Relaxed structures: Zn0.25Mg0.75S0.6875Te0.3125/Hg0.5625Mg0.4375Se on MgS0.5625Te0.4375(001)

Each layer is strained to the substrate's lattice, and an alloy is one quasirandom cell.

Bulk Zn0.25Mg0.75S0.6875Te0.3125, strained in its (001) plane (12 Mg, 11 S, 5 Te and 4 Zn atoms), relaxed in r2SCAN+rVV10:
32
Lattice="8.4839 0 0 0 8.4839 0 0 0 11.0597" pbc="T T T"
Mg 4.444 4.044 0.647
Mg 4.256 0.151 0.866
Mg 8.285 4.214 0.927
Zn -0.001 0.028 0.999
S 2.084 0.028 2.17
S 6.412 0.027 2.212
Te 2.189 4.226 2.255
S 6.292 4.216 2.31
Mg 6.392 2.09 3.599
Mg 6.376 6.4 3.564
Mg 2.094 1.918 3.683
Mg 2.092 6.581 3.671
S 4.251 2.028 4.831
S 0 2.063 4.924
S 4.254 6.464 4.858
S 8.467 6.42 4.973
Mg 4.072 4.239 5.904
Zn 0.106 4.188 6.084
Mg 4.27 0.022 6.211
Zn 8.467 0.047 6.195
S 2.069 0.039 7.384
S 6.422 0.118 7.426
S 2.084 4.197 7.365
Te 6.371 4.151 7.459
Mg 2.065 6.362 8.59
Mg 2.262 2.111 8.768
Mg 6.416 6.586 8.763
Zn 6.265 1.942 8.92
S 4.299 2.029 10.262
Te 4.205 6.405 10.314
Te 8.446 2.026 10.368
Te 0.036 6.447 10.452

Bulk Hg0.5625Mg0.4375Se, strained in its (001) plane (9 Hg, 7 Mg and 16 Se atoms), relaxed in r2SCAN+rVV10:
32
Lattice="8.4839 0 0 0 8.4839 0 0 0 12.2914" pbc="T T T"
Mg 4.258 4.255 0.793
Hg 8.455 4.261 0.833
Hg 4.256 8.46 0.789
Hg 8.473 8.467 0.809
Se 2.186 4.342 2.298
Se 6.278 4.229 2.371
Se 2.125 8.455 2.392
Se 6.362 8.46 2.443
Mg 6.364 2.122 3.831
Hg 2.136 2.188 3.878
Mg 6.36 6.324 3.856
Mg 2.118 6.363 3.874
Se 4.243 6.271 5.308
Se 8.477 6.269 5.305
Se 4.333 2.194 5.393
Se 8.411 2.199 5.377
Hg 4.272 8.45 6.841
Hg 8.464 8.458 6.841
Mg 4.266 4.264 6.911
Mg 8.459 4.263 6.914
Se 2.124 4.235 8.311
Se 6.361 4.336 8.388
Se 2.128 8.469 8.414
Se 6.364 8.425 8.491
Hg 6.351 2.162 9.945
Hg 2.138 2.139 9.961
Hg 2.129 6.32 9.984
Mg 6.336 6.343 9.983
Se 0.001 2.129 11.538
Se 4.301 6.29 11.53
Se 8.418 6.36 11.477
Se 4.245 2.175 11.585

A superlattice of the two layers (13 Hg, 30 Mg, 18 S, 24 Se, 6 Te and 5 Zn atoms), relaxed in r2SCAN:
96
Lattice="8.4839 0 0 0 8.4839 0 0 0 35.0493" pbc="T T T"
Mg 4.438 4.273 0.742
Mg 8.294 4.269 0.699
Zn 8.44 8.459 0.802
Mg 4.274 8.463 0.857
S 2.028 8.463 2.031
S 6.452 8.463 2.137
Te 2.103 4.274 2.177
S 6.386 4.271 2.236
Mg 2.071 1.902 3.528
Mg 6.416 2.093 3.467
Mg 6.429 6.402 3.542
Mg 2.048 6.599 3.62
S 4.242 2.034 4.684
S 0.006 2.064 4.845
S 4.246 6.464 4.762
S 8.474 6.437 4.975
Mg 4.061 4.227 5.827
Mg 4.264 0.038 6.108
Zn 0.106 4.18 6.051
Zn 8.465 0.077 6.167
S 2.085 0.054 7.342
S 2.094 4.199 7.326
S 6.398 0.127 7.382
Te 6.352 4.158 7.412
Mg 2.065 6.372 8.563
Mg 6.398 6.597 8.739
Mg 2.26 2.115 8.75
Zn 6.255 1.949 8.897
S 4.288 2.037 10.239
Te 4.194 6.413 10.305
Te 8.444 2.031 10.354
Te 0.029 6.46 10.439
Mg 4.454 4.041 11.689
Mg 4.219 0.172 11.913
Mg 8.3 4.218 11.985
Zn 0.009 0.041 12.073
S 2.097 0.044 13.3
S 6.369 0.043 13.256
Te 2.21 4.177 13.3
S 6.288 4.195 13.337
Mg 6.316 6.393 14.561
Mg 6.35 2.084 14.667
Mg 2.149 6.525 14.727
Mg 2.125 1.938 14.852
S 8.434 6.393 15.864
S 4.285 2.118 16.046
S 8.435 2.079 15.983
S 4.281 6.34 15.979
Mg 4.26 4.245 17.32
Hg 8.457 4.276 17.371
Hg 8.426 8.435 17.437
Hg 4.305 8.444 17.488
Se 6.277 4.241 18.939
Se 2.191 4.338 18.863
Se 2.107 8.438 19.015
Se 6.384 8.457 19.14
Hg 2.136 2.2 20.482
Mg 6.377 2.167 20.454
Mg 2.119 6.334 20.489
Mg 6.363 6.286 20.495
Se 0.002 6.25 21.947
Se 4.24 6.254 21.944
Se 4.335 2.193 22.015
Se 8.419 2.199 22.015
Hg 4.278 8.445 23.483
Hg 8.466 8.449 23.49
Mg 4.27 4.248 23.557
Mg 8.47 4.249 23.568
Se 2.133 4.231 24.966
Se 6.365 4.337 25.046
Se 2.135 8.467 25.081
Se 6.366 8.427 25.164
Hg 2.142 2.143 26.637
Hg 6.353 2.169 26.635
Hg 2.143 6.309 26.661
Mg 6.349 6.337 26.663
Se 0.011 2.153 28.237
Se 4.311 6.257 28.23
Se 8.432 6.337 28.171
Se 4.241 2.199 28.289
Mg 4.246 4.251 29.848
Hg 0.029 8.467 29.776
Hg 4.235 8.456 29.752
Hg 8.465 4.266 29.875
Se 6.284 4.245 31.435
Se 2.181 4.325 31.397
Se 2.135 8.427 31.401
Se 6.368 8.482 31.368
Mg 6.363 2.081 32.836
Mg 6.362 6.406 32.844
Hg 2.117 2.136 32.955
Mg 2.12 6.375 32.959
Se 8.373 2.04 34.442
Se 4.365 2.094 34.44
Se 4.287 6.4 34.357
Se 8.437 6.449 34.367
